Relaxed point defects in BP (F-43m)

Each is one defect in a periodic cell, named by the atoms that it adds and removes. Nearby atoms may have rearranged, and its site needn't be the most stable one. Unless it was free, the lattice is the bulk crystal's, which may come from another functional.

One interstitial P atom (B27P28, charge -2, atomic moments summing to 0.3 μB), loosely relaxed in r2SCAN:
55
Lattice="-6.8057 0 6.8057 0 6.8057 6.8057 -6.8057 6.8057 0" pbc="T T T"
B -2.212 2.176 0.114
B -4.624 4.606 0.248
B -0.024 2.241 2.238
B -2.263 4.533 2.291
B -4.541 6.818 2.284
P -3.407 3.385 3.386
P -5.682 5.671 3.378
P -7.937 7.925 3.361
B -4.635 8.937 4.34
B -4.544 4.528 4.518
B -6.819 6.787 4.539
B -9.07 9.053 4.518
B -6.786 11.301 4.514
P -5.682 3.387 5.632
P -7.986 5.613 5.614
P -3.4 5.668 5.634
P -10.209 7.918 5.635
P -5.669 7.936 5.615
P -7.932 10.193 5.633
P -9.839 3.772 6.466
B -4.542 2.252 6.774
B -6.828 4.502 6.775
B -2.263 4.529 6.775
B -9.097 6.772 6.785
B -4.536 6.805 6.771
B -6.792 9.069 6.78
P -5.68 5.652 7.869
P -12.484 7.92 7.901
P -7.935 7.912 7.877
P -3.408 7.915 7.913
P -10.211 10.192 7.88
P -7.922 12.482 7.883
P -7.911 3.364 7.959
P -10.238 5.727 8.012
P -5.704 10.188 7.962
B -4.543 4.522 9.011
B -6.801 6.782 9.044
B -2.253 6.845 9.003
B -9.07 9.05 9.017
B -6.795 11.334 9.038
B -4.543 9.05 9.07
P -10.213 7.911 10.144
P -12.541 10.155 10.097
P -7.899 10.192 10.084
P -10.179 12.545 10.052
P -7.922 5.659 10.199
P -5.67 7.912 10.187
B -8.953 11.43 11.011
B -9.078 6.812 11.323
B -6.822 9.071 11.308
B -11.312 13.581 11.308
P -10.576 10.54 11.451
P -7.954 7.951 12.448
P -12.402 12.398 12.446
B -6.781 6.776 13.555
